Relaxed structures: In0.25Ga0.75As/In0.5Al0.5P on GaAs0.875P0.125(001)

Each layer is strained to the substrate's lattice, and an alloy is one quasirandom cell.

Bulk In0.25Ga0.75As, strained in its (001) plane (16 As, 12 Ga and 4 In atoms), relaxed in r2SCAN+rVV10:
32
Lattice="7.9535 0 0 0 7.9535 0 0 0 11.7768" pbc="T T T"
Ga 4.028 3.994 0.708
Ga 7.895 4.001 0.7
Ga 4.043 7.932 0.716
In 7.898 7.931 0.712
As 1.98 3.979 2.02
As 2.087 7.952 2.114
As 5.963 3.994 2.236
As 5.879 7.944 2.329
In 1.999 2.014 3.699
Ga 5.948 2.01 3.719
In 2 5.94 3.702
Ga 5.949 5.949 3.716
As 7.865 1.99 5.238
As 4.075 5.952 5.239
As 7.852 5.963 5.218
As 4.06 2 5.259
Ga 4.022 3.989 6.651
Ga 7.901 3.99 6.652
Ga 4.024 7.939 6.653
Ga 7.904 7.94 6.651
As 1.997 4.061 7.991
As 1.989 7.866 8.012
As 5.963 0.002 8.144
As 5.948 3.975 8.123
In 2.012 1.999 9.548
Ga 2.011 5.948 9.53
Ga 5.952 5.951 9.543
Ga 5.946 2.003 9.551
As 7.947 5.878 10.922
As 7.849 2.079 11.016
As 3.997 5.965 11.011
As 4.086 1.983 11.105

Bulk In0.5Al0.5P, strained in its (001) plane (In0.5Al0.5P), relaxed in r2SCAN+rVV10:
{"group": "C2", "cell": {"a": 11.248, "b": 11.248, "c": 11.419, "beta": 90.0}, "sites": [["Al", "4c", 0.121, 0.625, 0.8704], ["Al", "4c", 0.1211, 0.625, 0.3796], ["Al", "4c", 0.125, 0.3791, 0.6198], ["Al", "4c", 0.125, 0.8709, 0.6209], ["In", "4c", 0.1249, 0.8705, 0.1297], ["In", "4c", 0.1249, 0.3795, 0.1298], ["In", "4c", 0.1297, 0.1251, 0.3798], ["In", "4c", 0.1298, 0.125, 0.8702], ["P", "2a", 0, 0.2497, 0], ["P", "2a", 0, 0.7357, 0], ["P", "2b", 0, 0.2635, 0.5], ["P", "2b", 0, 0.7498, 0.5], ["P", "4c", 0.0068, 0.9934, 0.7395], ["P", "4c", 0.007, 0.5072, 0.7398], ["P", "4c", 0.2361, 0.7505, 0.7497], ["P", "4c", 0.2428, 0.4928, 0.4902], ["P", "4c", 0.2433, 0.5066, 0.9898], ["P", "4c", 0.25, 0.7502, 0.2703]]}

A superlattice of the two layers (12 Al, 24 As, 17 Ga, 19 In and 24 P atoms), relaxed in r2SCAN:
96
Lattice="7.9535 0 0 0 7.9535 0 0 0 34.794" pbc="T T T"
Ga 7.892 3.989 0.701
Ga 4.048 7.939 0.728
In 7.895 7.935 0.701
Ga 4.032 3.986 0.755
As 1.971 4 2.036
As 2.083 7.933 2.11
As 5.886 0.008 2.333
As 5.976 3.97 2.256
In 1.996 2.01 3.679
Ga 5.953 2.006 3.741
In 1.997 5.945 3.722
Ga 5.954 5.949 3.703
As 7.876 1.988 5.24
As 4.084 5.954 5.235
As 7.845 5.964 5.22
As 4.051 1.998 5.254
Ga 4.021 3.988 6.646
Ga 7.903 3.989 6.649
Ga 4.024 7.939 6.648
Ga 7.905 7.94 6.648
As 1.997 4.06 7.986
As 1.987 7.864 8.002
As 5.965 0.002 8.131
As 5.949 3.973 8.115
In 2.007 1.995 9.538
Ga 5.95 1.999 9.537
Ga 2.006 5.95 9.515
Ga 5.955 5.953 9.529
As 7.948 5.882 10.914
As 7.847 2.075 11.008
As 3.994 5.973 10.984
As 4.087 1.974 11.077
Ga 4.021 3.994 12.431
Ga 7.893 4 12.462
Ga 4.04 7.932 12.476
In 7.901 7.93 12.489
As 1.995 3.968 13.758
As 2.094 0.012 13.887
As 5.935 4.002 13.963
As 5.871 7.937 14.091
Ga 5.921 2.027 15.441
In 2.028 5.926 15.433
In 2.029 2.032 15.473
Ga 5.918 5.932 15.472
As 7.841 2.083 16.923
As 7.865 5.871 16.902
As 4.091 2.004 17.049
As 4.059 5.951 17.029
Al 7.898 3.992 18.421
Al 4.027 7.941 18.438
In 7.899 7.941 18.445
Al 4.021 3.99 18.453
P 1.977 3.975 19.662
P 2.098 0.007 19.776
P 5.966 4.07 19.818
P 5.845 7.863 19.931
In 2.027 2.027 21.278
In 5.931 2.024 21.318
In 2.024 5.932 21.271
Al 5.933 5.933 21.285
P 7.85 5.964 22.641
P 0.013 1.986 22.773
P 4.087 5.848 22.757
P 3.967 2.096 22.889
Al 4.006 4.012 24.243
In 7.918 4.015 24.246
In 4.008 7.912 24.24
In 7.917 7.911 24.243
P 2.095 4.095 25.617
P 5.85 3.98 25.728
P 1.986 7.847 25.731
P 5.963 0.001 25.841
In 2.025 2.026 27.089
Al 5.932 2.021 27.096
Al 2.02 5.936 27.08
Al 5.933 5.937 27.087
P 0.002 5.846 28.341
P 7.847 2.101 28.46
P 3.975 5.971 28.453
P 4.089 1.982 28.571
Al 4 4.012 29.81
Al 7.925 4.014 29.83
Al 4.005 7.917 29.848
In 7.925 7.913 29.814
P 2.002 3.984 31.077
P 5.945 4.104 31.167
P 2.083 7.951 31.2
P 5.868 7.835 31.291
In 5.932 2.031 32.623
In 2.036 2.032 32.683
In 2.033 5.926 32.698
Al 5.932 5.926 32.676
P 7.933 2.089 34.124
P 7.84 5.86 34.052
P 4.104 5.944 34.184
P 4.016 2 34.254
